Relaxed structures from a DFT study of Ga on Ge's site at the coherent twin boundary on (111) in Ge (Fd-3m)

They can include metastable forms, forms that only their symmetry keeps from distorting, and reference structures, such as a clean host or a free molecule. Many lattices were held, and may come from another functional. Learned potentials proposed many of the starting structures, and made any amorphous part.

A periodic cell with the fault and a point defect at one site (1 Ga and 239 Ge atoms), relaxed in r2SCAN:
240
Lattice="12.0491 -6.9566 0 0 13.9131 0 0 0 32.8123" pbc="T T T"
Ge 10.043 -3.488 0
Ge 0.001 0.001 0.018
Ge 4.008 0.004 -0.001
Ge 2.007 3.469 0
Ge 10.05 3.485 -0.001
Ge 8.043 6.961 -0.001
Ge 2 10.441 0
Ga 0.001 0.002 2.444
Ge 6.031 -3.481 2.453
Ge 10.059 -3.474 2.461
Ge 4.012 -0.017 2.46
Ge 8.033 0.001 2.451
Ge 1.991 3.484 2.461
Ge 6.02 3.476 2.452
Ge 10.029 3.493 2.461
Ge 8.039 6.939 2.461
Ge 0 6.964 2.453
Ge 4.017 6.957 2.451
Ge 2.021 10.45 2.461
Ge 8.043 -4.643 3.258
Ge 6.03 -1.16 3.262
Ge 10.039 -1.154 3.262
Ge 1.985 -1.144 3.256
Ge 0.001 2.292 3.257
Ge 4.007 2.314 3.258
Ge 8.031 2.316 3.262
Ge 2.011 5.803 3.262
Ge 6.021 5.797 3.262
Ge 10.067 5.813 3.256
Ge 0 9.288 3.258
Ge 4.02 9.272 3.262
Ge 8.038 -4.64 5.715
Ge 2.022 -1.166 5.704
Ge 6.025 -1.162 5.718
Ge 10.044 -1.157 5.718
Ge 0.001 2.335 5.704
Ge 4.012 2.317 5.715
Ge 8.03 2.321 5.718
Ge 2.006 5.8 5.718
Ge 6.025 5.794 5.718
Ge 10.029 5.791 5.703
Ge 0 9.283 5.715
Ge 4.02 9.277 5.718
Ge 10.05 -5.801 6.534
Ge 8.036 -2.32 6.54
Ge 2.001 1.155 6.534
Ge 6.023 1.158 6.54
Ge 10.041 1.163 6.54
Ge 4.014 4.637 6.54
Ge 2.008 8.12 6.54
Ge 6.027 8.115 6.54
Ge 0.001 11.605 6.534
Ge 4.018 -2.319 6.551
Ge 0 4.641 6.551
Ge 8.032 4.638 6.551
Ge 10.042 -5.797 9.011
Ge 4.021 -2.321 9.024
Ge 8.034 -2.319 9.018
Ge 2.008 1.159 9.011
Ge 6.024 1.159 9.018
Ge 10.041 1.161 9.018
Ge 0 4.643 9.025
Ge 4.015 4.637 9.018
Ge 8.029 4.635 9.024
Ge 2.008 8.117 9.018
Ge 6.026 8.115 9.018
Ge 0 11.595 9.011
Ge 8.035 -4.639 9.842
Ge 2.009 -1.159 9.841
Ge 6.027 -1.159 9.847
Ge 10.04 -1.157 9.847
Ge 0 2.319 9.841
Ge 4.015 2.318 9.842
Ge 8.032 2.317 9.846
Ge 2.01 5.799 9.847
Ge 6.023 5.797 9.846
Ge 10.041 5.797 9.84
Ge 0 9.278 9.842
Ge 4.018 9.274 9.847
Ge 8.033 -4.638 12.297
Ge 2.008 -1.159 12.295
Ge 6.026 -1.159 12.3
Ge 10.04 -1.159 12.3
Ge 0 2.318 12.295
Ge 4.016 2.318 12.297
Ge 8.033 2.317 12.3
Ge 2.009 5.798 12.3
Ge 6.023 5.798 12.3
Ge 10.041 5.797 12.295
Ge 0 9.275 12.297
Ge 4.016 9.274 12.3
Ge 6.025 -3.479 13.118
Ge 10.041 -3.479 13.117
Ge 0 0 13.117
Ge 4.016 0 13.117
Ge 8.033 0 13.122
Ge 2.008 3.478 13.117
Ge 6.024 3.478 13.118
Ge 10.041 3.479 13.117
Ge 0 6.957 13.118
Ge 4.016 6.956 13.122
Ge 8.033 6.956 13.117
Ge 2.008 10.435 13.117
Ge 6.025 -3.479 15.575
Ge 10.041 -3.479 15.574
Ge 0 0 15.574
Ge 4.016 0 15.574
Ge 8.033 -0.001 15.578
Ge 2.008 3.478 15.574
Ge 6.024 3.478 15.575
Ge 10.041 3.478 15.574
Ge 0 6.956 15.575
Ge 4.016 6.956 15.578
Ge 8.033 6.956 15.574
Ge 2.008 10.435 15.574
Ge 10.041 -5.798 16.395
Ge 4.016 -2.319 16.396
Ge 8.033 -2.32 16.396
Ge 2.008 1.159 16.395
Ge 6.024 1.159 16.396
Ge 10.041 1.16 16.396
Ge 0 4.637 16.395
Ge 4.016 4.637 16.396
Ge 8.033 4.637 16.395
Ge 2.008 8.116 16.396
Ge 6.025 8.116 16.396
Ge 0 11.594 16.395
Ge 10.041 -5.797 18.853
Ge 4.017 -2.319 18.853
Ge 8.033 -2.32 18.853
Ge 2.008 1.159 18.853
Ge 6.024 1.16 18.853
Ge 10.041 1.16 18.853
Ge 0 4.638 18.853
Ge 4.016 4.637 18.853
Ge 8.033 4.638 18.853
Ge 2.008 8.116 18.853
Ge 6.025 8.116 18.853
Ge 0 11.594 18.853
Ge 8.033 -4.638 19.674
Ge 2.008 -1.159 19.673
Ge 6.025 -1.159 19.673
Ge 10.041 -1.159 19.672
Ge 0 2.319 19.673
Ge 4.016 2.319 19.674
Ge 8.033 2.319 19.672
Ge 2.009 5.797 19.672
Ge 6.025 5.797 19.673
Ge 10.041 5.797 19.673
Ge 0 9.276 19.674
Ge 4.017 9.275 19.672
Ge 8.033 -4.637 22.128
Ge 2.009 -1.159 22.128
Ge 6.025 -1.159 22.127
Ge 10.041 -1.159 22.126
Ge 0 2.319 22.128
Ge 4.017 2.319 22.128
Ge 8.034 2.319 22.127
Ge 2.009 5.797 22.126
Ge 6.025 5.798 22.127
Ge 10.042 5.797 22.128
Ge 0.001 9.275 22.128
Ge 4.017 9.275 22.127
Ge 6.024 -3.477 22.951
Ge 10.041 -3.478 22.953
Ge 0.001 0 22.954
Ge 4.017 0 22.953
Ge 8.033 0 22.954
Ge 2.009 3.479 22.953
Ge 6.026 3.479 22.951
Ge 10.041 3.478 22.953
Ge 0.001 6.955 22.951
Ge 4.017 6.957 22.954
Ge 8.033 6.957 22.953
Ge 2.009 10.435 22.953
Ge 6.023 -3.477 25.428
Ge 10.041 -3.478 25.43
Ge 0.001 0 25.431
Ge 4.017 0.001 25.43
Ge 8.033 0 25.431
Ge 2.009 3.479 25.43
Ge 6.028 3.48 25.428
Ge 10.042 3.478 25.43
Ge 0.001 6.954 25.427
Ge 4.017 6.957 25.431
Ge 8.033 6.957 25.43
Ge 2.009 10.435 25.43
Ge 8.03 -4.635 26.251
Ge 2.009 -1.16 26.256
Ge 6.025 -1.159 26.257
Ge 10.042 -1.16 26.257
Ge 0.001 2.32 26.256
Ge 4.02 2.321 26.251
Ge 8.034 2.319 26.257
Ge 2.009 5.797 26.257
Ge 6.026 5.798 26.257
Ge 10.041 5.797 26.256
Ge 0.001 9.272 26.251
Ge 4.016 9.276 26.257
Ge 8.03 -4.636 28.703
Ge 2.007 -1.158 28.71
Ge 6.024 -1.159 28.713
Ge 10.042 -1.16 28.712
Ge 0.001 2.317 28.711
Ge 4.02 2.321 28.703
Ge 8.034 2.32 28.712
Ge 2.009 5.797 28.713
Ge 6.026 5.798 28.713
Ge 10.044 5.799 28.71
Ge 0.001 9.272 28.703
Ge 4.016 9.277 28.712
Ge 10.034 -5.793 29.526
Ge 4.015 -2.317 29.534
Ge 8.033 -2.32 29.532
Ge 2.016 1.164 29.526
Ge 6.025 1.161 29.532
Ge 10.043 1.159 29.532
Ge 0.001 4.636 29.534
Ge 4.018 4.637 29.532
Ge 8.035 4.639 29.533
Ge 2.007 8.116 29.532
Ge 6.025 8.118 29.531
Ge 0.001 11.586 29.526
Ge 10.058 -5.806 31.977
Ge 4.013 -2.316 31.992
Ge 8.038 -2.322 31.99
Ge 1.993 1.151 31.977
Ge 6.02 1.157 31.99
Ge 10.042 1.166 31.99
Ge 0 4.634 31.992
Ge 4.013 4.635 31.99
Ge 8.038 4.64 31.992
Ge 2.008 8.122 31.99
Ge 6.03 8.114 31.99
Ge 0.001 11.614 31.977
Ge 6.024 -3.478 32.806
Ge 8.033 0 32.805
Ge 6.026 3.479 32.806
Ge 0 6.956 32.806
Ge 4.017 6.957 32.805

A periodic cell with the fault and a point defect at one site (1 Ga and 239 Ge atoms), relaxed in r2SCAN:
240
Lattice="12.0491 -6.9566 0 0 13.9131 0 0 0 32.8123" pbc="T T T"
Ge 6.026 -3.479 2.444
Ge 10.05 -3.484 2.439
Ge 0.001 0 2.418
Ge 4.008 -0.004 2.439
Ge 8.033 0 2.446
Ge 2.001 3.473 2.439
Ge 6.024 3.478 2.444
Ge 10.043 3.489 2.439
Ge 0.001 6.958 2.444
Ge 4.017 6.957 2.446
Ge 8.043 6.953 2.439
Ge 2.008 10.445 2.439
Ge 8.037 -4.64 3.258
Ge 6.02 -1.157 3.26
Ge 10.042 -1.165 3.26
Ge 1.992 -1.149 3.272
Ge 0.001 2.299 3.272
Ge 4.013 2.317 3.258
Ge 8.038 2.323 3.26
Ge 2.008 5.792 3.26
Ge 6.031 5.8 3.26
Ge 10.059 5.807 3.272
Ge 0 9.28 3.258
Ge 4.012 9.279 3.26
Ge 8.035 -4.639 5.714
Ge 2.016 -1.164 5.721
Ge 6.025 -1.161 5.716
Ge 10.043 -1.159 5.716
Ge 0 2.327 5.721
Ge 4.015 2.318 5.714
Ge 8.032 2.32 5.716
Ge 2.007 5.798 5.716
Ge 6.025 5.796 5.716
Ge 10.034 5.793 5.721
Ge 0 9.278 5.714
Ge 4.018 9.276 5.716
Ge 10.043 -5.798 6.542
Ge 4.02 -2.32 6.549
Ge 8.034 -2.319 6.54
Ge 2.007 1.158 6.542
Ge 6.024 1.159 6.54
Ge 10.041 1.161 6.54
Ge 0 4.641 6.549
Ge 4.016 4.637 6.54
Ge 8.03 4.636 6.549
Ge 2.009 8.117 6.54
Ge 6.026 8.115 6.54
Ge 0 11.597 6.542
Ge 10.041 -5.797 9.018
Ge 4.02 -2.321 9.024
Ge 8.033 -2.319 9.018
Ge 2.009 1.16 9.018
Ge 6.025 1.159 9.018
Ge 10.041 1.16 9.018
Ge 0 4.641 9.024
Ge 4.016 4.637 9.018
Ge 8.03 4.636 9.024
Ge 2.009 8.116 9.018
Ge 6.025 8.115 9.018
Ge 0 11.593 9.019
Ge 8.033 -4.638 9.845
Ge 2.009 -1.16 9.844
Ge 6.027 -1.159 9.846
Ge 10.04 -1.158 9.846
Ge 0 2.319 9.844
Ge 4.017 2.319 9.844
Ge 8.033 2.317 9.846
Ge 2.01 5.798 9.846
Ge 6.023 5.797 9.846
Ge 10.041 5.797 9.844
Ge 0 9.275 9.845
Ge 4.017 9.274 9.846
Ge 8.032 -4.638 12.299
Ge 2.008 -1.16 12.298
Ge 6.025 -1.159 12.3
Ge 10.04 -1.159 12.3
Ge 0 2.319 12.298
Ge 4.017 2.319 12.299
Ge 8.033 2.318 12.3
Ge 2.009 5.797 12.3
Ge 6.024 5.797 12.3
Ge 10.041 5.797 12.298
Ge 0 9.275 12.299
Ge 4.016 9.274 12.3
Ge 6.024 -3.478 13.119
Ge 10.041 -3.479 13.119
Ge 0 0 13.119
Ge 4.016 0 13.119
Ge 8.033 0 13.122
Ge 2.008 3.478 13.119
Ge 6.025 3.478 13.119
Ge 10.041 3.478 13.119
Ge 0 6.956 13.119
Ge 4.016 6.956 13.122
Ge 8.033 6.956 13.119
Ge 2.008 10.435 13.119
Ge 6.024 -3.478 15.576
Ge 10.041 -3.479 15.576
Ge 0 0 15.576
Ge 4.016 0 15.576
Ge 8.032 0 15.578
Ge 2.008 3.478 15.576
Ge 6.024 3.478 15.576
Ge 10.041 3.478 15.576
Ge 0 6.956 15.576
Ge 4.016 6.956 15.578
Ge 8.032 6.956 15.576
Ge 2.008 10.435 15.576
Ge 10.041 -5.797 16.397
Ge 4.016 -2.319 16.397
Ge 8.032 -2.32 16.397
Ge 2.008 1.159 16.397
Ge 6.024 1.159 16.397
Ge 10.041 1.159 16.397
Ge 0 4.637 16.397
Ge 4.016 4.637 16.397
Ge 8.033 4.638 16.397
Ge 2.008 8.116 16.397
Ge 6.025 8.116 16.397
Ge 0 11.594 16.397
Ge 10.041 -5.797 18.854
Ge 4.016 -2.319 18.854
Ge 8.032 -2.32 18.854
Ge 2.008 1.159 18.854
Ge 6.024 1.16 18.854
Ge 10.041 1.159 18.854
Ge 0 4.637 18.854
Ge 4.016 4.637 18.854
Ge 8.033 4.638 18.854
Ge 2.007 8.116 18.854
Ge 6.025 8.116 18.854
Ge 0 11.594 18.854
Ge 8.033 -4.638 19.675
Ge 2.008 -1.159 19.675
Ge 6.024 -1.159 19.674
Ge 10.04 -1.16 19.674
Ge 0 2.318 19.675
Ge 4.016 2.318 19.675
Ge 8.033 2.318 19.674
Ge 2.008 5.797 19.674
Ge 6.024 5.797 19.674
Ge 10.041 5.797 19.675
Ge 0 9.275 19.675
Ge 4.016 9.275 19.674
Ge 8.033 -4.638 22.13
Ge 2.007 -1.159 22.129
Ge 6.024 -1.158 22.128
Ge 10.04 -1.16 22.128
Ge 0 2.318 22.129
Ge 4.016 2.319 22.13
Ge 8.034 2.319 22.128
Ge 2.009 5.796 22.128
Ge 6.025 5.798 22.128
Ge 10.041 5.797 22.129
Ge 0 9.275 22.129
Ge 4.015 9.275 22.128
Ge 6.023 -3.477 22.951
Ge 10.041 -3.478 22.955
Ge 0 0 22.957
Ge 4.016 0 22.954
Ge 8.033 0 22.955
Ge 2.008 3.478 22.955
Ge 6.026 3.479 22.951
Ge 10.041 3.479 22.955
Ge 0 6.955 22.951
Ge 4.016 6.957 22.955
Ge 8.033 6.956 22.955
Ge 2.008 10.435 22.955
Ge 6.021 -3.476 25.427
Ge 10.042 -3.48 25.432
Ge 0 0 25.434
Ge 4.015 0.001 25.432
Ge 8.033 0 25.432
Ge 2.008 3.477 25.432
Ge 6.028 3.48 25.427
Ge 10.042 3.48 25.432
Ge 0 6.953 25.427
Ge 4.017 6.957 25.433
Ge 8.035 6.957 25.432
Ge 2.007 10.436 25.432
Ge 8.028 -4.635 26.251
Ge 2.008 -1.159 26.263
Ge 6.023 -1.158 26.257
Ge 10.041 -1.161 26.257
Ge 0 2.318 26.263
Ge 4.022 2.322 26.251
Ge 8.034 2.32 26.257
Ge 2.008 5.796 26.257
Ge 6.026 5.798 26.257
Ge 10.042 5.798 26.263
Ge 0 9.27 26.251
Ge 4.015 9.276 26.257
Ge 8.032 -4.637 28.702
Ge 2 -1.154 28.718
Ge 6.022 -1.158 28.712
Ge 10.042 -1.162 28.712
Ge 0.001 2.309 28.719
Ge 4.018 2.32 28.702
Ge 8.035 2.321 28.712
Ge 2.008 5.795 28.712
Ge 6.028 5.798 28.712
Ge 10.05 5.802 28.719
Ge 0 9.275 28.702
Ge 4.015 9.277 28.712
Ge 10.029 -5.79 29.544
Ge 4.011 -2.316 29.533
Ge 8.031 -2.32 29.529
Ge 2.021 1.167 29.544
Ge 6.025 1.162 29.529
Ge 10.044 1.158 29.529
Ge 0 4.632 29.533
Ge 4.02 4.637 29.529
Ge 8.039 4.641 29.533
Ge 2.006 8.115 29.529
Ge 6.025 8.119 29.529
Ge 0 11.58 29.544
Ge 10.065 -5.811 31.993
Ge 4.007 -2.313 31.992
Ge 8.03 -2.314 31.988
Ge 1.986 1.146 31.993
Ge 6.03 1.16 31.988
Ge 10.039 1.155 31.988
Ge 0.001 4.626 31.992
Ge 4.02 4.642 31.988
Ge 8.043 4.644 31.992
Ge 2.011 8.112 31.988
Ge 6.02 8.117 31.988
Ge 0.001 11.622 31.993
Ge 6.019 -3.475 32.798
Ge 10.029 -3.492 32.789
Ga 0.001 0.001 32.802
Ge 4.012 0.018 32.79
Ge 8.033 0 32.8
Ge 2.021 3.465 32.79
Ge 6.031 3.482 32.798
Ge 10.06 3.475 32.79
Ge 0.001 6.95 32.798
Ge 4.017 6.957 32.8
Ge 8.039 6.975 32.789
Ge 1.99 10.431 32.79
